Relaxed surfaces of CoCr3Be3B2 (P-62m)

Miller indices refer to the conventional cell with roughly a = 5.5 Å, c = 2.9 Å. A slab's termination, or an adsorbate's site, needn't be the most stable one. Unless it was free, the lattice is the bulk crystal's, which may come from another functional.

A (0001) slab (8 B, 12 Be, 4 Co and 12 Cr atoms, net moment 4.3 μB), relaxed in PBEsol with the first 18 atoms held:
36
Lattice="5.3239 0 0 -2.6619 4.6106 0 0 0 25.1944" pbc="T T F"
Co 0 0 10.258
Cr 2.274 0 10.258
Cr -1.137 1.969 10.258
Cr 1.525 2.641 10.258
Be 3.911 0 11.818
Be 0.707 1.224 11.818
B 2.662 1.537 11.818
B 0 3.074 11.818
Be -1.955 3.387 11.818
Co 0 0 13.377
Cr 2.274 0 13.377
Cr -1.137 1.969 13.377
Cr 1.525 2.641 13.377
Be 3.911 0 14.936
Be 0.707 1.224 14.936
B 2.662 1.537 14.936
B 0 3.074 14.936
Be -1.955 3.387 14.936
Co 0 0 6.888
Cr 2.287 0 7.3
Cr -1.143 1.98 7.3
Cr 1.519 2.63 7.3
Be 4.012 0 8.656
Be 0.656 1.136 8.656
B 2.662 1.537 8.732
B 0 3.074 8.732
Be -2.006 3.474 8.656
Cr 2.222 0 16.451
Cr -1.111 1.924 16.451
Cr 1.551 2.686 16.451
Co 0 0 16.632
B 2.662 1.537 17.762
B 0 3.074 17.762
Be 3.759 0 18.108
Be 0.783 1.355 18.108
Be -1.879 3.255 18.108

A (10-11) slab (8 B, 12 Be, 4 Co and 12 Cr atoms, net moment 8.5 μB), relaxed in PBEsol with the first 14 atoms held:
36
Lattice="5.3239 0 0 2.6619 5.5662 0 0 0 24.1148" pbc="T T F"
Cr 2.274 3.494 10.329
Co 5.324 3.494 10.329
B 5.324 0.075 10.76
Be 6.03 5.381 10.935
Cr 4.187 1.863 11.432
Be 3.911 4.368 11.621
Cr 1.525 1.306 11.809
Be 6.03 3.354 12.306
B 2.662 3.095 12.482
Co 5.324 5.241 12.912
Cr 7.598 5.241 12.912
B 5.324 1.822 13.343
Be 3.368 1.562 13.518
Cr 4.187 3.61 14.015
Be 3.469 5.45 7.267
Co 5.072 1.754 7.408
B 5.375 5.501 7.569
Cr 2.104 1.794 7.895
Be 6.036 3.693 8.197
B 2.678 3.922 8.298
Cr 4.251 0.166 8.845
Be 3.932 2.6 9.006
Cr 4.22 5.106 9.347
Be 5.952 1.624 9.613
B 2.625 1.366 9.916
Be 1.314 0.596 14.188
Cr 1.552 3.032 14.394
Be 6.018 5.087 14.822
B 2.69 4.817 14.994
Cr 4.946 1.385 15.423
Co 2.738 1.399 15.652
B 5.287 3.553 15.934
Be 3.327 3.283 16.248
Cr 4.168 5.337 16.372
Be 1.248 2.403 16.752
Cr 6.905 4.869 16.779

A (11-22) slab (16 B, 24 Be, 8 Co and 24 Cr atoms, net moment 9.5 μB), relaxed in PBEsol with the first 27 atoms held:
72
Lattice="6.1699 0 0 0 9.2212 0 0 0 25.0431" pbc="T T F"
Cr 4.133 1.969 10.601
Cr 4.133 7.252 10.601
Cr 3.487 4.611 10.98
Co 3.152 0 11.176
B 0.067 1.537 11.176
B 0.067 7.684 11.176
Be 5.628 3.387 11.533
Be 5.628 5.834 11.533
Be 5.159 0 11.807
Cr 1.836 2.641 11.947
Cr 1.836 6.58 11.947
Cr 1.19 0 12.326
B 3.94 3.074 12.522
Co 0.855 4.611 12.522
B 3.94 6.147 12.522
Be 3.331 1.224 12.879
Be 3.331 7.998 12.879
Be 2.863 4.611 13.153
Cr 5.709 1.969 13.292
Cr 5.709 7.252 13.292
Cr 5.063 4.611 13.671
Co 4.728 0 13.867
B 1.643 1.537 13.867
B 1.643 7.684 13.867
Be 1.034 3.387 14.224
Be 1.034 5.834 14.224
Be 0.566 0 14.498
B 1.087 3.08 7.439
B 1.087 6.141 7.439
Be 0.142 1.368 7.516
Be 0.142 7.853 7.516
Be 6.063 4.611 7.74
Cr 2.526 1.933 8.125
Cr 2.526 7.288 8.125
Co 1.567 0 8.317
Cr 1.998 4.611 8.396
B 4.673 1.633 8.599
B 4.673 7.588 8.599
Be 4.048 3.476 8.684
Be 4.048 5.745 8.684
Be 3.678 0 8.895
Cr 0.243 2.687 9.334
Cr 0.243 6.534 9.334
Cr 5.81 0 9.586
Co 5.414 4.611 9.804
B 2.386 3.059 9.878
B 2.386 6.162 9.878
Be 1.732 1.173 10.165
Be 1.732 8.048 10.165
Be 1.277 4.611 10.484
Cr 3.395 2.66 14.652
Cr 3.395 6.561 14.652
Cr 2.797 0 15.017
B 5.495 3.085 15.145
B 5.495 6.136 15.145
Co 2.333 4.611 15.326
Be 4.941 1.2 15.517
Be 4.941 8.021 15.517
Cr 1.094 1.955 15.935
Be 4.344 4.611 15.882
Cr 1.094 7.266 15.935
Cr 0.367 4.611 16.273
B 3.213 1.556 16.561
B 3.213 7.666 16.561
Co 0.169 0 16.675
Be 2.754 3.421 17.05
Be 2.754 5.8 17.05
Cr 5.065 2.671 17.129
Cr 5.065 6.55 17.129
Be 2.119 0 17.211
Cr 4.341 0 17.46
Co 4.519 4.611 18.045

A (10-12) slab (14 B, 21 Be, 7 Co and 21 Cr atoms, net moment 10.4 μB), relaxed in PBEsol with the first 23 atoms held:
63
Lattice="5.3239 0 0 0 9.7342 0 0 0 24.2272" pbc="T T F"
B 2.662 0.043 10.194
Cr 1.525 4.5 10.333
Cr 4.187 3.864 10.548
B 0 8.321 10.687
Be 3.368 8.024 10.787
Co 0 1.998 11.179
Cr 2.274 1.998 11.179
Be 1.249 6.865 11.179
Be 3.368 5.706 11.571
B 0 5.409 11.671
Cr 4.187 0.132 11.81
Cr 1.525 9.23 12.025
B 2.662 3.953 12.164
Be 0.707 3.657 12.264
Be 3.911 2.497 12.656
Co 2.662 7.365 12.656
Cr 4.936 7.365 12.656
Be 0.707 1.338 13.048
B 2.662 1.042 13.148
Cr 1.525 5.499 13.287
Cr 4.187 4.863 13.502
B 0 9.32 13.641
Be 3.368 9.023 13.741
Be 0.856 8.982 7.225
Cr 1.578 3.424 7.521
B 2.722 8.96 7.576
Cr 4.145 2.86 7.801
Be 3.424 7.122 7.834
Co 5.277 1.049 7.959
B 0.028 7.411 8.032
Be 1.214 5.821 8.125
Cr 2.223 1.001 8.284
Be 3.321 4.782 8.471
B 5.317 4.373 8.718
Cr 4.268 8.93 8.858
Cr 1.582 8.171 9.186
Be 0.672 2.583 9.332
B 2.673 2.966 9.275
Be 3.964 1.466 9.681
Co 2.667 6.31 9.673
Cr 4.92 6.351 9.717
Be 0.686 0.378 10.008
Co 0.02 2.973 14.139
Cr 2.273 3.014 14.144
Be 1.32 7.91 14.183
Be 3.336 6.747 14.463
B 0.016 6.411 14.571
Cr 4.203 1.173 14.705
Cr 1.568 0.512 15.013
B 2.679 4.954 15.042
Be 0.636 4.589 15.244
Cr 4.857 8.343 15.518
Be 4.046 3.521 15.705
Co 2.691 8.251 15.86
B 2.652 2.131 15.994
Cr 1.519 6.415 16.129
Be 0.685 2.352 16.193
B 5.259 0.466 16.306
Cr 4.196 5.887 16.262
Be 3.366 0.378 16.651
Cr 2.243 4.086 16.874
Be 1.134 8.941 17.002
Co 0.049 4.364 17.311

A (0001) slab (32 B, 48 Be, 16 Co and 48 Cr atoms, net moment 12.4 μB), relaxed in PBEsol:
144
Lattice="5.3239 0 0 0 18.4424 0 0 0 26.7536" pbc="T T F"
Be 3.416 12.343 7.093
Be 1.097 13.856 7.107
Be 3.8 9.241 7.208
Be 0.678 10.44 7.236
Be 3.446 15.283 7.186
Be 0.838 17.214 7.261
B 2.572 10.61 7.48
B 5.321 12.262 7.452
B 0.028 15.45 7.465
B 2.711 17.088 7.567
Co 5.24 0.312 8.459
Co 2.673 4.609 8.514
Co 0.015 8.86 8.491
Co 2.691 13.783 8.497
Cr 4.219 11.092 8.732
Cr 1.559 11.884 8.727
Cr 4.886 13.845 8.716
Cr 1.61 15.739 8.747
Cr 4.285 16.628 8.743
Cr 2.185 0.105 8.789
Cr 2.186 9.129 8.813
Cr 4.152 2.128 8.906
Cr 1.52 2.671 8.914
Cr 4.951 4.619 8.923
Cr 1.515 6.548 8.926
Cr 4.179 7.096 8.898
Be 3.982 0.065 10.226
Be 3.995 9.175 10.213
Be 0.644 10.319 10.157
B 2.64 10.705 10.242
B 0.001 12.269 10.231
Be 3.344 12.626 10.211
Be 1.319 13.83 10.204
Be 3.367 15.037 10.196
B 0.029 15.397 10.233
B 2.666 16.959 10.234
Be 0.687 17.351 10.165
Be 0.633 1.185 10.304
B 2.669 1.59 10.341
Be 3.301 3.53 10.339
Be 1.365 4.609 10.319
Be 3.306 5.697 10.338
B 2.68 7.637 10.34
B 5.315 3.099 10.376
B 0.004 6.117 10.392
Be 0.66 8.013 10.362
Cr 4.192 11.161 11.726
Cr 1.522 11.837 11.739
Cr 4.93 13.834 11.718
Cr 1.541 15.814 11.737
Cr 4.207 16.508 11.728
Cr 2.267 0.017 11.78
Cr 4.184 1.98 11.846
Cr 4.193 7.244 11.85
Cr 2.269 9.204 11.794
Co 2.67 13.83 11.833
Cr 1.527 2.656 11.859
Cr 4.936 4.608 11.886
Cr 1.542 6.553 11.875
Co 5.309 9.24 11.894
Co 5.321 18.434 11.885
Co 2.662 4.606 11.992
B 2.66 10.75 13.341
B 0 12.284 13.311
Be 3.399 12.542 13.298
Be 1.186 13.824 13.287
Be 3.411 15.118 13.297
B 0.01 15.375 13.308
B 2.667 16.911 13.333
Be 3.854 0.001 13.369
Be 0.738 1.258 13.386
B 2.66 1.529 13.412
B 0 3.063 13.443
B 0.01 6.154 13.446
B 2.667 7.69 13.42
Be 0.743 7.962 13.392
Be 3.854 9.222 13.385
Be 0.738 10.479 13.367
Be 0.743 17.184 13.362
Be 3.399 3.321 13.456
Be 1.186 4.603 13.467
Be 3.411 5.897 13.456
Co 2.662 13.828 14.761
Co 5.309 0.019 14.86
Co 2.67 4.608 14.921
Co 5.321 9.213 14.868
Cr 4.184 11.201 14.907
Cr 1.527 11.877 14.895
Cr 4.936 13.83 14.867
Cr 1.542 15.774 14.878
Cr 4.193 16.465 14.904
Cr 4.192 1.94 15.027
Cr 1.522 2.616 15.014
Cr 4.93 4.612 15.036
Cr 1.541 6.593 15.017
Cr 4.207 7.287 15.026
Cr 2.267 9.238 14.973
Cr 2.269 18.426 14.96
Be 0.633 10.406 16.45
B 2.669 10.812 16.413
B 5.315 12.32 16.377
Be 3.301 12.751 16.414
Be 1.365 13.83 16.435
Be 3.306 14.918 16.415
B 0.004 15.338 16.362
B 2.68 16.858 16.414
Be 0.66 17.234 16.391
B 2.64 1.484 16.512
B 0.001 3.048 16.523
Be 3.344 3.405 16.543
Be 1.319 4.608 16.549
B 0.029 6.176 16.521
B 2.666 7.738 16.52
Be 3.982 9.286 16.528
Be 3.995 18.396 16.541
Be 0.644 1.098 16.597
Be 3.367 5.816 16.558
Be 0.687 8.129 16.588
Cr 4.152 11.349 17.847
Cr 1.52 11.893 17.839
Cr 4.951 13.84 17.83
Cr 1.515 15.77 17.827
Cr 4.179 16.317 17.856
Cr 2.186 18.35 17.941
Cr 4.219 1.871 18.021
Cr 1.559 2.663 18.026
Cr 4.886 4.624 18.038
Cr 1.61 6.517 18.007
Cr 4.285 7.407 18.01
Cr 2.185 9.326 17.965
Co 2.673 13.83 18.239
Co 2.691 4.562 18.257
Co 5.24 9.533 18.294
Co 0.015 18.081 18.263
B 2.711 7.866 19.186
B 2.572 1.388 19.273
B 5.321 3.041 19.301
B 0.028 6.229 19.289
Be 3.8 0.02 19.545
Be 0.678 1.219 19.517
Be 0.838 7.993 19.492
Be 1.097 4.635 19.647
Be 3.446 6.062 19.568
Be 3.416 3.122 19.66
